Relaxed structures: Zn0.25Cd0.75Se/Cd0.125Mg0.875Se0.4375Te0.5625 on Zn0.25Cd0.75Se(001)

Each layer is strained to the substrate's lattice, and an alloy is one quasirandom cell.

Bulk Cd0.125Mg0.875Se0.4375Te0.5625, strained in its (001) plane (2 Cd, 14 Mg, 7 Se and 9 Te atoms), relaxed in r2SCAN+rVV10:
32
Lattice="8.4825 0 0 0 8.4825 0 0 0 13.0667" pbc="T T T"
Mg 4.268 4.103 0.682
Mg 4.114 0.113 0.823
Mg 8.48 4.25 0.844
Cd 0.07 0.005 0.944
Se 2.195 0.092 2.519
Te 6.271 0.054 2.528
Te 2.18 4.152 2.492
Te 6.325 4.211 2.531
Cd 2.208 6.442 4.081
Mg 2.125 2.002 4.233
Mg 6.22 6.388 4.197
Mg 6.365 2.116 4.329
Se 0.029 2.035 5.754
Se 4.221 2.065 5.756
Se 4.249 6.431 5.805
Te 8.467 6.43 5.787
Mg 4.24 4.239 7.131
Mg 0.026 4.104 7.244
Mg 4.246 0.024 7.349
Mg 0.001 0.129 7.502
Se 6.318 0.046 8.916
Se 2.17 0.05 8.907
Te 2.172 4.206 8.923
Te 6.335 4.186 8.919
Mg 2.15 6.487 10.447
Mg 6.361 6.477 10.457
Mg 2.236 2.009 10.574
Mg 6.222 1.993 10.607
Te 0.002 2.12 12.179
Se 4.217 2.053 12.207
Te 0.024 6.375 12.179
Te 4.247 6.403 12.221

A superlattice of the two layers (21 Cd, 20 Mg, 35 Se, 13 Te and 7 Zn atoms), relaxed in r2SCAN:
96
Lattice="8.4825 0 0 0 8.4825 0 0 0 37.5416" pbc="T T T"
Cd 4.187 0.012 0.723
Cd 0.08 4.163 0.73
Cd 4.156 4.22 0.693
Zn 0.065 0.063 0.781
Se 6.464 0.013 2.101
Se 6.346 4.239 2.166
Se 2.034 0.015 2.303
Se 2.131 4.235 2.398
Zn 2.111 2.104 3.686
Cd 6.359 2.107 3.696
Zn 2.101 6.385 3.684
Cd 6.374 6.386 3.695
Se 0.111 2.127 5.112
Se 4.12 2.113 5.108
Se 0.122 6.362 5.146
Se 4.115 6.369 5.12
Cd 0.066 0.022 6.699
Cd 4.175 0.011 6.705
Cd 0.058 4.225 6.714
Cd 4.166 4.228 6.714
Se 6.366 0.002 8.186
Se 6.364 4.245 8.219
Se 2.117 0.112 8.359
Se 2.102 4.121 8.391
Zn 2.101 2.097 9.816
Cd 6.398 2.105 9.796
Cd 2.099 6.373 9.792
Cd 6.402 6.383 9.791
Se 4.132 2.119 11.201
Se 0.124 2.012 11.308
Se 4.244 6.362 11.308
Se 0.017 6.474 11.411
Zn 0.072 0.026 12.81
Cd 4.17 0.032 12.829
Cd 0.059 4.216 12.807
Cd 4.165 4.209 12.819
Se 6.478 0.026 14.147
Se 6.355 4.237 14.282
Se 2.005 0.009 14.382
Se 2.11 4.246 14.481
Zn 2.08 2.106 15.756
Cd 6.396 2.081 15.789
Zn 2.1 6.39 15.769
Cd 6.367 6.421 15.769
Se 0.125 2.147 17.244
Se 4.113 2.081 17.173
Se 0.114 6.355 17.227
Se 4.113 6.406 17.208
Mg 4.201 4.223 18.593
Mg 4.077 0.023 18.703
Mg 0.039 4.258 18.692
Cd 0.101 0.001 18.819
Te 6.273 0.031 20.36
Se 2.198 0.077 20.428
Te 2.155 4.164 20.424
Te 6.334 4.223 20.357
Cd 2.193 6.444 22.009
Mg 2.134 1.991 22.124
Mg 6.231 6.377 22.062
Mg 6.363 2.111 22.157
Se 0.014 2.042 23.616
Se 4.24 2.059 23.623
Se 4.269 6.43 23.688
Te 8.444 6.435 23.69
Mg 4.24 4.232 25.003
Mg 0.009 4.1 25.126
Mg 4.252 0.024 25.231
Mg 8.481 0.145 25.375
Se 2.171 0.056 26.78
Se 6.32 0.051 26.79
Te 2.167 4.203 26.792
Te 6.323 4.191 26.797
Mg 2.151 6.487 28.32
Mg 6.35 6.485 28.329
Mg 2.25 2.012 28.455
Mg 6.223 1.994 28.47
Te 0 2.116 30.035
Te 0.016 6.382 30.039
Se 4.231 2.062 30.084
Te 4.245 6.407 30.102
Mg 4.278 4.106 31.635
Mg 4.133 0.123 31.77
Mg 8.469 4.247 31.755
Cd 0.054 0.01 31.881
Se 2.194 0.098 33.436
Te 2.16 4.127 33.4
Te 6.274 0.047 33.503
Te 6.346 4.188 33.483
Cd 2.218 6.426 34.965
Mg 2.104 1.992 35.165
Mg 6.234 6.358 35.15
Mg 6.401 2.108 35.318
Se 4.2 2.108 36.641
Se 4.226 6.364 36.69
Te 0.025 6.474 36.713
Se 0.064 1.985 36.754
